Relaxed structures: CdS0.375Se0.625/Hg0.375Mg0.625S0.6875Te0.3125 on InP(001)

Each layer is strained to the substrate's lattice, and an alloy is one quasirandom cell.

A superlattice of the two layers (Cd24Hg9Mg15S26Se13Te9), relaxed in r2SCAN:
96
Lattice="8.3226 0 0 0 8.3226 0 0 0 36.8332" pbc="T T T"
Cd 0.006 4.175 0.704
Cd 0.049 0.009 0.775
Cd 4.148 4.309 0.916
Cd 4.095 8.215 0.976
S 2.021 4.187 2.313
Se 6.296 4.191 2.397
S 2.013 8.304 2.399
Se 6.285 8.303 2.404
Cd 2.061 2.111 3.808
Cd 2.064 6.214 3.843
Cd 6.24 2.084 3.969
Cd 6.23 6.245 4.014
S 0.032 2.084 5.38
S 4.109 2.084 5.351
S 4.104 6.236 5.385
Se 0.039 6.235 5.512
Cd 4.143 0.006 6.831
Cd 4.146 4.151 6.838
Cd 0.002 0.105 6.962
Cd 0 4.05 6.971
Se 2.114 0.018 8.51
Se 6.197 0.018 8.504
Se 2.116 4.124 8.51
Se 6.196 4.123 8.507
Cd 2.137 2.071 10.136
Cd 2.079 6.232 10.062
Cd 6.247 6.229 10.084
Cd 6.181 2.071 10.16
Se 0.016 2.074 11.687
S 4.144 2.069 11.671
Se 0.018 6.211 11.695
Se 4.149 6.213 11.685
Cd 4.107 0.049 13.183
Cd 4.085 4.069 13.214
Cd 0.097 4.138 13.326
Cd 0.075 8.306 13.282
Se 6.218 0.018 14.749
S 2.129 0.011 14.776
S 2.135 4.094 14.846
Se 6.215 4.087 14.765
Cd 2.192 6.251 16.219
Cd 2.125 2.008 16.35
Cd 6.138 6.221 16.268
Cd 6.257 2.044 16.414
Se 0.012 6.173 17.696
S 0.037 1.989 17.821
S 4.184 2.015 17.901
S 4.161 6.265 17.853
Mg 0.037 4.045 19.08
Mg 4.176 4.149 19.106
Mg 4.378 8.287 19.26
Hg 0.006 8.209 19.42
Te 2.077 4.326 20.846
Te 6.292 4.306 20.823
S 6.204 8.192 20.904
Te 2.23 8.256 20.996
Hg 6.197 2.006 22.306
Hg 1.864 2.187 22.557
Mg 6.261 6.417 22.619
Mg 2.064 6.226 22.827
S 4.214 6.171 23.997
S 8.279 6.279 24.041
S 8.182 2.066 24.106
Te 4.152 2.164 24.166
Hg 0.025 0.025 25.626
Hg 8.297 4.16 25.56
Hg 4.175 8.163 25.61
Mg 4.185 4.439 25.688
S 2.153 4.232 27.035
S 6.168 4.234 27.056
S 2.098 8.258 27.119
S 6.244 8.253 27.115
Mg 6.063 2.087 28.237
Mg 2.266 2.086 28.28
Mg 2.093 6.236 28.486
Mg 6.25 6.228 28.462
S 8.316 6.225 29.725
S 4.192 2.039 29.812
Te 8.303 2.125 29.783
S 4.192 6.259 29.818
Mg 4.197 4.145 31.096
Mg 4.381 8.305 31.225
Mg 0.004 4.403 31.273
Hg 8.274 8.214 31.433
Te 2.14 4.337 32.91
Te 6.213 4.334 32.949
S 6.163 8.161 32.934
Te 2.224 8.205 32.96
Hg 6.222 1.968 34.344
Hg 1.81 2.127 34.506
Mg 6.207 6.452 34.724
Mg 2.112 6.249 34.874
Te 4.1 2.078 36.145
S 8.189 2.062 36.13
S 4.19 6.29 36.143
S 8.298 6.287 36.066
